Relaxed crystal structures

CaEu2Zn (P4/mmm), relaxed in r2SCAN:
{"group": "P4/mmm", "cell": {"a": 3.782, "c": 9.635}, "sites": [["Ca", "1a", 0, 0, 0], ["Eu", "2h", 0.5, 0.5, 0.315], ["Zn", "1b", 0, 0, 0.5]]}

Sc4MgCu4Zn (P4/m), relaxed in r2SCAN:
{"group": "P4/m", "cell": {"a": 7.235, "c": 3.263}, "sites": [["Mg", "1a", 0, 0, 0], ["Sc", "4j", 0.3934, 0.1955, 0], ["Cu", "4k", 0.1049, 0.3162, 0.5], ["Zn", "1d", 0.5, 0.5, 0.5]]}

Sc6Cu6Be14Zn3 (R-3m), relaxed in r2SCAN:
{"group": "R-3m", "cell": {"a": 7.944, "c": 19.479}, "sites": [["Sc", "18h", 0.1353, 0.8647, 0.0695], ["Zn", "3b", 0, 0, 0.5], ["Zn", "6c", 0, 0, 0.3732], ["Cu", "18h", 0.5028, 0.4972, 0.1243], ["Be", "6c", 0, 0, 0.1783], ["Be", "18h", 0.7637, 0.2363, 0.061], ["Be", "9d", 0.5, 0, 0.5], ["Be", "9e", 0.5, 0, 0]]}

ScCuBe3Zn (P-6m2), relaxed in r2SCAN:
{"group": "P-6m2", "cell": {"a": 4.695, "c": 3.787}, "sites": [["Sc", "1a", 0, 0, 0], ["Cu", "1c", "1/3", "2/3", 0], ["Zn", "1e", "2/3", "1/3", 0], ["Be", "3k", 0.4961, 0.5039, 0.5]]}

Sc4Zr2Cu8Be12Zn3 (I4/mmm), relaxed in r2SCAN:
{"group": "I4/mmm", "cell": {"a": 7.945, "c": 11.455}, "sites": [["Sc", "8h", 0.2109, 0.2109, 0], ["Zr", "4e", 0, 0, 0.1982], ["Zn", "2b", 0, 0, 0.5], ["Zn", "4c", 0, 0.5, 0], ["Cu", "16n", 0, 0.2455, 0.3662], ["Be", "16n", 0, 0.3539, 0.1803], ["Be", "8f", 0.25, 0.25, 0.25]]}

Sc4Ti2Cu8Be12Zn3 (I4/mmm), relaxed in r2SCAN:
{"group": "I4/mmm", "cell": {"a": 7.826, "c": 11.423}, "sites": [["Sc", "8h", 0.2062, 0.2062, 0], ["Ti", "4e", 0, 0, 0.2026], ["Zn", "2b", 0, 0, 0.5], ["Zn", "4c", 0, 0.5, 0], ["Cu", "16n", 0, 0.2424, 0.3639], ["Be", "16n", 0, 0.3508, 0.1796], ["Be", "8f", 0.25, 0.25, 0.25]]}

Sc4Zr2Cu8Be12Zn3 (I4/mmm), relaxed in LDA:
{"group": "I4/mmm", "cell": {"a": 7.797, "c": 11.259}, "sites": [["Sc", "8h", 0.2105, 0.2105, 0], ["Zr", "4e", 0, 0, 0.1968], ["Zn", "2b", 0, 0, 0.5], ["Zn", "4c", 0, 0.5, 0], ["Cu", "16n", 0, 0.2452, 0.3657], ["Be", "16n", 0, 0.3542, 0.1799], ["Be", "8f", 0.25, 0.25, 0.25]]}

Sc4Zr2Cu8Be12Zn3 (C2/m), relaxed in r2SCAN:
{"group": "I2/m", "cell": {"a": 7.932, "b": 7.938, "c": 11.476, "beta": 90.11}, "sites": [["Sc", "8j", 0.2124, 0.2082, -0.0026], ["Zr", "4i", -0.0024, 0, 0.1967], ["Zn", "2c", 0.5, 0.5, 0], ["Cu", "2b", 0, 0.5, 0], ["Cu", "2d", 0.5, 0, 0], ["Zn", "4i", 0.2479, 0, 0.368], ["Cu", "4i", 0.7543, 0, 0.366], ["Cu", "8j", 0.0004, 0.2467, 0.366], ["Be", "4i", 0.3573, 0, 0.1757], ["Be", "4i", 0.6447, 0, 0.1783], ["Be", "8j", -0.0047, 0.3538, 0.1788], ["Be", "4f", 0.25, 0.25, 0.75], ["Be", "4e", 0.25, 0.25, 0.25]]}

Sc4Zr2Cu8Be12Zn3 (C2/m), relaxed in r2SCAN:
{"group": "I2/m", "cell": {"a": 8.018, "b": 7.957, "c": 11.285, "beta": 90.6}, "sites": [["Sc", "8j", 0.2093, 0.2042, -0.0023], ["Zr", "4i", -0.0057, 0, 0.2042], ["Be", "2c", 0.5, 0.5, 0], ["Zn", "2b", 0, 0.5, 0], ["Be", "2d", 0.5, 0, 0], ["Cu", "4i", 0.2391, 0, 0.3805], ["Cu", "4i", 0.7597, 0, 0.3744], ["Cu", "8j", -0.0062, 0.2462, 0.3804], ["Be", "4i", 0.3642, 0, 0.1738], ["Be", "4i", 0.6465, 0, 0.1777], ["Be", "8j", -0.0088, 0.3553, 0.1831], ["Be", "4f", 0.25, 0.25, 0.75], ["Zn", "4e", 0.25, 0.25, 0.25]]}
